Relaxed structures from a DFT study of AlH(CH3)2F adsorbed on Al/Rh-terminated RhAl(110)

They can include metastable forms and reference structures, such as a clean host or a free molecule. Learned potentials proposed many of the starting structures, and made any amorphous part.

A slab (Al33C2FH7Rh32), relaxed in rev-vdW-DF2 with the first 32 atoms held:
75
Lattice="10.3569 0 0 -3.4523 9.7646 0 0 0 25" pbc="T T F"
Rh 0.863 1.221 6
Al 3.452 1.221 6
Rh 6.042 1.221 6
Al 8.631 1.221 6
Al 0 3.662 6
Rh 2.589 3.662 6
Al 5.178 3.662 6
Rh 7.768 3.662 6
Rh -0.863 6.103 6
Al 1.726 6.103 6
Rh 4.315 6.103 6
Al 6.905 6.103 6
Al -1.726 8.544 6
Rh 0.863 8.544 6
Al 3.452 8.544 6
Rh 6.042 8.544 6
Al 0 0 8.114
Rh 2.589 0 8.114
Al 5.178 0 8.114
Rh 7.768 0 8.114
Rh -0.863 2.441 8.114
Al 1.726 2.441 8.114
Rh 4.315 2.441 8.114
Al 6.905 2.441 8.114
Al -1.726 4.882 8.114
Rh 0.863 4.882 8.114
Al 3.452 4.882 8.114
Rh 6.042 4.882 8.114
Rh -2.589 7.324 8.114
Al 0 7.324 8.114
Rh 2.589 7.324 8.114
Al 5.179 7.324 8.114
Rh 0.859 1.224 10.18
Al 3.459 1.225 10.231
Rh 6.05 1.217 10.184
Al 8.627 1.218 10.247
Al -0.011 3.653 10.246
Rh 2.57 3.673 10.187
Al 5.178 3.658 10.239
Rh 7.766 3.663 10.189
Rh -0.83 6.092 10.221
Rh 4.315 6.102 10.182
Al 6.907 6.101 10.234
Al -1.723 8.54 10.241
Rh 0.858 8.54 10.206
Al 3.451 8.546 10.245
Rh 6.036 8.549 10.177
Al 1.729 6.112 10.263
Rh 2.586 0.024 12.229
Rh 4.312 2.449 12.232
Rh 9.481 2.43 12.248
Rh 6.034 4.882 12.246
Rh 2.599 7.329 12.25
Rh 7.749 7.324 12.222
Rh 4.315 9.762 12.258
Al 5.181 0.021 12.428
Al 1.743 2.443 12.404
Rh 0.825 4.877 12.357
Al 3.458 4.873 12.404
Al 8.607 4.888 12.418
Al 5.181 7.325 12.429
Al 6.9 9.762 12.42
Al 6.891 2.436 12.452
Al -0.029 7.364 12.643
H 1.238 4.175 13.782
F 0.007 7.274 14.495
Al 0.662 5.623 15.006
H 2.973 6.751 15.258
H 8.573 4.843 15.435
H 3.059 5.079 15.848
C 2.418 5.976 15.817
C -0.81 4.715 15.94
H -0.629 3.63 16.015
H 2.313 6.337 16.855
H -0.929 5.102 16.965

A slab (Al33C2FH7Rh32), relaxed in rev-vdW-DF2 with the first 32 atoms held:
75
Lattice="10.3569 0 0 -3.4523 9.7646 0 0 0 25" pbc="T T F"
Rh 0.863 1.221 6
Al 3.452 1.221 6
Rh 6.042 1.221 6
Al 8.631 1.221 6
Al 0 3.662 6
Rh 2.589 3.662 6
Al 5.178 3.662 6
Rh 7.768 3.662 6
Rh -0.863 6.103 6
Al 1.726 6.103 6
Rh 4.315 6.103 6
Al 6.905 6.103 6
Al -1.726 8.544 6
Rh 0.863 8.544 6
Al 3.452 8.544 6
Rh 6.042 8.544 6
Al 0 0 8.114
Rh 2.589 0 8.114
Al 5.178 0 8.114
Rh 7.768 0 8.114
Rh -0.863 2.441 8.114
Al 1.726 2.441 8.114
Rh 4.315 2.441 8.114
Al 6.905 2.441 8.114
Al -1.726 4.882 8.114
Rh 0.863 4.882 8.114
Al 3.452 4.882 8.114
Rh 6.042 4.882 8.114
Rh -2.589 7.324 8.114
Al 0 7.324 8.114
Rh 2.589 7.324 8.114
Al 5.179 7.324 8.114
Rh 0.886 1.2 10.197
Al 3.462 1.233 10.232
Rh 6.033 1.227 10.183
Al 8.627 1.224 10.239
Al -0.003 3.656 10.229
Rh 2.594 3.658 10.179
Rh 7.759 3.671 10.182
Rh -0.886 6.134 10.222
Al 1.726 6.103 10.236
Rh 4.327 6.096 10.176
Rh 0.835 8.549 10.212
Al 3.449 8.55 10.226
Rh 6.066 8.528 10.198
Al 5.175 3.659 10.256
Al 6.905 6.103 10.258
Al -1.73 8.529 10.294
Rh 7.748 0.009 12.237
Rh 9.479 2.453 12.239
Rh 0.865 4.862 12.222
Rh 2.605 7.328 12.218
Rh 4.297 2.435 12.259
Rh 6.039 4.887 12.254
Al 10.302 0.041 12.393
Rh 2.568 0.069 12.361
Al 6.896 2.439 12.435
Al 1.691 2.461 12.444
Al -1.697 4.872 12.377
Al 3.443 4.884 12.418
Al 5.137 7.357 12.383
Al 1.731 9.745 12.408
Rh 7.708 7.316 12.462
Al 0.086 7.258 12.606
H 3.338 0.286 13.794
Al -1.583 8.548 14.441
H 6.79 5.833 14.522
F -0.094 7.482 14.493
C 7.301 6.806 14.637
H 6.584 7.455 15.163
H -2.224 6.561 15.326
H 0.513 0.197 16.088
C -1.976 9.428 16.14
H 2.249 0.413 16.37
H -2.03 8.723 16.984

A slab (Al33C2FH7Rh32), relaxed in rev-vdW-DF2 with the first 32 atoms held:
75
Lattice="10.3569 0 0 -3.4523 9.7646 0 0 0 25" pbc="T T F"
Rh 0.863 1.221 6
Al 3.452 1.221 6
Rh 6.042 1.221 6
Al 8.631 1.221 6
Al 0 3.662 6
Rh 2.589 3.662 6
Al 5.178 3.662 6
Rh 7.768 3.662 6
Rh -0.863 6.103 6
Al 1.726 6.103 6
Rh 4.315 6.103 6
Al 6.905 6.103 6
Al -1.726 8.544 6
Rh 0.863 8.544 6
Al 3.452 8.544 6
Rh 6.042 8.544 6
Al 0 0 8.114
Rh 2.589 0 8.114
Al 5.178 0 8.114
Rh 7.768 0 8.114
Rh -0.863 2.441 8.114
Al 1.726 2.441 8.114
Rh 4.315 2.441 8.114
Al 6.905 2.441 8.114
Al -1.726 4.882 8.114
Rh 0.863 4.882 8.114
Al 3.452 4.882 8.114
Rh 6.042 4.882 8.114
Rh -2.589 7.324 8.114
Al 0 7.324 8.114
Rh 2.589 7.324 8.114
Al 5.179 7.324 8.114
Rh 0.859 1.225 10.18
Al 3.459 1.225 10.231
Rh 6.05 1.217 10.183
Al 8.627 1.218 10.247
Al -0.011 3.653 10.246
Rh 2.57 3.673 10.187
Al 5.178 3.658 10.239
Rh 7.766 3.663 10.189
Rh -0.829 6.092 10.221
Rh 4.315 6.102 10.183
Al 6.907 6.101 10.234
Al -1.723 8.54 10.241
Rh 0.858 8.54 10.207
Al 3.451 8.546 10.246
Rh 6.036 8.549 10.177
Al 1.729 6.112 10.262
Rh 2.586 0.024 12.229
Rh 4.312 2.448 12.231
Rh 9.482 2.431 12.248
Rh 6.034 4.883 12.246
Rh 7.749 7.324 12.222
Rh 2.598 7.327 12.252
Rh 4.315 9.762 12.258
Al 5.181 0.021 12.427
Al 1.743 2.444 12.405
Rh 0.827 4.877 12.359
Al 3.459 4.871 12.402
Al 8.607 4.888 12.418
Al 5.181 7.326 12.427
Al 6.9 9.762 12.421
Al 6.891 2.437 12.452
Al -0.033 7.364 12.64
H 1.216 4.168 13.786
F 0.009 7.279 14.492
Al 0.72 5.65 15.002
H 3.007 6.852 15.173
H -1.68 4.793 15.498
H 3.163 5.186 15.766
C 2.492 6.062 15.751
C -0.698 4.727 15.998
H -0.473 3.655 16.121
H 2.408 6.426 16.789
H -0.821 5.156 17.006

A slab (Al33C2FH7Rh32), relaxed in rev-vdW-DF2 with the first 32 atoms held:
75
Lattice="10.3569 0 0 -3.4523 9.7646 0 0 0 25" pbc="T T F"
Rh 0.863 1.221 6
Al 3.452 1.221 6
Rh 6.042 1.221 6
Al 8.631 1.221 6
Al 0 3.662 6
Rh 2.589 3.662 6
Al 5.178 3.662 6
Rh 7.768 3.662 6
Rh -0.863 6.103 6
Al 1.726 6.103 6
Rh 4.315 6.103 6
Al 6.905 6.103 6
Al -1.726 8.544 6
Rh 0.863 8.544 6
Al 3.452 8.544 6
Rh 6.042 8.544 6
Al 0 0 8.114
Rh 2.589 0 8.114
Al 5.178 0 8.114
Rh 7.768 0 8.114
Rh -0.863 2.441 8.114
Al 1.726 2.441 8.114
Rh 4.315 2.441 8.114
Al 6.905 2.441 8.114
Al -1.726 4.882 8.114
Rh 0.863 4.882 8.114
Al 3.452 4.882 8.114
Rh 6.042 4.882 8.114
Rh -2.589 7.324 8.114
Al 0 7.324 8.114
Rh 2.589 7.324 8.114
Al 5.179 7.324 8.114
Rh 0.882 1.209 10.187
Al 3.463 1.229 10.246
Rh 6.043 1.22 10.19
Al 8.632 1.224 10.239
Al -0.007 3.657 10.232
Rh 2.594 3.658 10.18
Al 5.182 3.665 10.247
Rh 7.76 3.666 10.184
Rh -0.858 6.106 10.206
Al 1.723 6.107 10.241
Rh 4.321 6.099 10.177
Al 6.906 6.101 10.244
Al 3.45 8.546 10.235
Rh 6.042 8.545 10.182
Rh 0.83 8.555 10.221
Al -1.728 8.535 10.263
Rh 7.775 0.001 12.246
Rh -0.86 2.433 12.231
Rh 4.328 2.453 12.248
Rh 0.866 4.859 12.23
Rh 2.607 7.323 12.222
Rh 7.758 7.317 12.249
Rh 6.042 4.886 12.258
Rh 2.628 0.005 12.357
Al 10.352 0.008 12.405
Al 1.711 2.439 12.404
Al 3.457 4.886 12.42
Al 8.628 4.862 12.43
Al 5.176 7.322 12.43
Al 1.75 9.76 12.418
Al 6.918 2.447 12.452
Al 0.026 7.282 12.644
H 2.188 0.689 13.781
F -0.001 7.379 14.497
Al -0.599 9.052 15.009
H 7.42 8.013 15.332
H 1.889 9.744 15.372
C 4.379 0.172 15.879
H 4.247 1.266 15.911
C -2.332 8.751 15.886
H -2.933 9.674 15.957
H -2.202 8.366 16.911
H 1.042 9.587 16.919

A slab (Al33C2FH7Rh32), relaxed in rev-vdW-DF2 with the first 32 atoms held:
75
Lattice="10.3569 0 0 -3.4523 9.7646 0 0 0 25" pbc="T T F"
Rh 0.863 1.221 6
Al 3.452 1.221 6
Rh 6.042 1.221 6
Al 8.631 1.221 6
Al 0 3.662 6
Rh 2.589 3.662 6
Al 5.178 3.662 6
Rh 7.768 3.662 6
Rh -0.863 6.103 6
Al 1.726 6.103 6
Rh 4.315 6.103 6
Al 6.905 6.103 6
Al -1.726 8.544 6
Rh 0.863 8.544 6
Al 3.452 8.544 6
Rh 6.042 8.544 6
Al 0 0 8.114
Rh 2.589 0 8.114
Al 5.178 0 8.114
Rh 7.768 0 8.114
Rh -0.863 2.441 8.114
Al 1.726 2.441 8.114
Rh 4.315 2.441 8.114
Al 6.905 2.441 8.114
Al -1.726 4.882 8.114
Rh 0.863 4.882 8.114
Al 3.452 4.882 8.114
Rh 6.042 4.882 8.114
Rh -2.589 7.324 8.114
Al 0 7.324 8.114
Rh 2.589 7.324 8.114
Al 5.179 7.324 8.114
Rh 0.855 1.226 10.184
Al 3.449 1.224 10.238
Rh 6.064 1.2 10.196
Al 8.641 1.233 10.23
Rh 2.58 3.671 10.182
Al 5.175 3.656 10.229
Rh 7.772 3.658 10.178
Rh -0.851 6.096 10.176
Rh 4.292 6.135 10.222
Al 6.904 6.103 10.236
Al -1.729 8.55 10.226
Rh 0.888 8.527 10.198
Rh 6.014 8.548 10.212
Al -0.004 3.659 10.256
Al 1.727 6.103 10.259
Al 3.449 8.53 10.294
Rh 2.57 0.009 12.237
Rh 4.3 2.453 12.239
Rh 6.042 4.862 12.222
Rh -2.573 7.328 12.217
Rh 9.473 2.435 12.259
Rh 0.86 4.886 12.255
Al 5.124 0.041 12.392
Rh 7.746 0.072 12.358
Al 1.716 2.438 12.435
Al 6.867 2.462 12.443
Al 3.481 4.872 12.377
Al 8.621 4.883 12.418
Al -0.041 7.357 12.383
Al 6.91 9.744 12.41
Rh 2.531 7.317 12.461
Al 5.266 7.258 12.605
H 8.559 0.299 13.769
Al 3.599 8.551 14.438
H 1.623 5.843 14.528
F 5.089 7.486 14.491
C 2.126 6.819 14.641
H 1.402 7.466 15.161
H 2.955 6.583 15.336
H 5.72 0.231 16.078
C 3.224 9.45 16.129
H 7.46 0.427 16.349
H 3.166 8.753 16.979

A slab (Al33C2FH7Rh32), relaxed in rev-vdW-DF2 with the first 32 atoms held:
75
Lattice="10.3569 0 0 -3.4523 9.7646 0 0 0 25" pbc="T T F"
Rh 0.863 1.221 6
Al 3.452 1.221 6
Rh 6.042 1.221 6
Al 8.631 1.221 6
Al 0 3.662 6
Rh 2.589 3.662 6
Al 5.178 3.662 6
Rh 7.768 3.662 6
Rh -0.863 6.103 6
Al 1.726 6.103 6
Rh 4.315 6.103 6
Al 6.905 6.103 6
Al -1.726 8.544 6
Rh 0.863 8.544 6
Al 3.452 8.544 6
Rh 6.042 8.544 6
Al 0 0 8.114
Rh 2.589 0 8.114
Al 5.178 0 8.114
Rh 7.768 0 8.114
Rh -0.863 2.441 8.114
Al 1.726 2.441 8.114
Rh 4.315 2.441 8.114
Al 6.905 2.441 8.114
Al -1.726 4.882 8.114
Rh 0.863 4.882 8.114
Al 3.452 4.882 8.114
Rh 6.042 4.882 8.114
Rh -2.589 7.324 8.114
Al 0 7.324 8.114
Rh 2.589 7.324 8.114
Al 5.179 7.324 8.114
Rh 0.852 1.226 10.182
Al 3.448 1.223 10.239
Rh 6.065 1.203 10.198
Rh 2.581 3.668 10.183
Al 5.172 3.663 10.226
Rh 7.778 3.653 10.176
Rh -0.857 6.099 10.179
Al 1.718 6.089 10.232
Rh 4.301 6.128 10.212
Al 6.904 6.103 10.236
Al -1.722 8.548 10.229
Rh 0.891 8.529 10.197
Rh 6.004 8.556 10.221
Al 8.631 1.22 10.258
Al 0.001 3.666 10.256
Al 3.465 8.553 10.294
Rh 2.573 0.01 12.239
Rh 4.3 2.457 12.237
Rh 6.042 4.866 12.218
Rh -2.569 7.329 12.222
Rh 9.489 2.442 12.255
Rh 0.863 4.902 12.259
Al 5.122 0.039 12.393
Al 1.725 2.45 12.435
Al 6.858 2.469 12.383
Al 3.472 4.884 12.407
Al 8.626 4.891 12.418
Rh 2.517 7.321 12.362
Al -0.03 7.351 12.443
Al -3.433 9.74 12.376
Rh 7.755 0.061 12.461
Al 5.269 7.264 12.607
H 2.565 6.534 13.8
Al 3.497 8.41 14.44
H 8.857 1.424 14.519
F 4.998 7.361 14.493
C 8.111 0.617 14.633
H 7.262 1.075 15.162
H 5.168 9.677 15.318
C 2.542 8.503 16.141
H 1.732 9.249 16.094
H 2.075 7.533 16.372
H 3.197 8.775 16.983
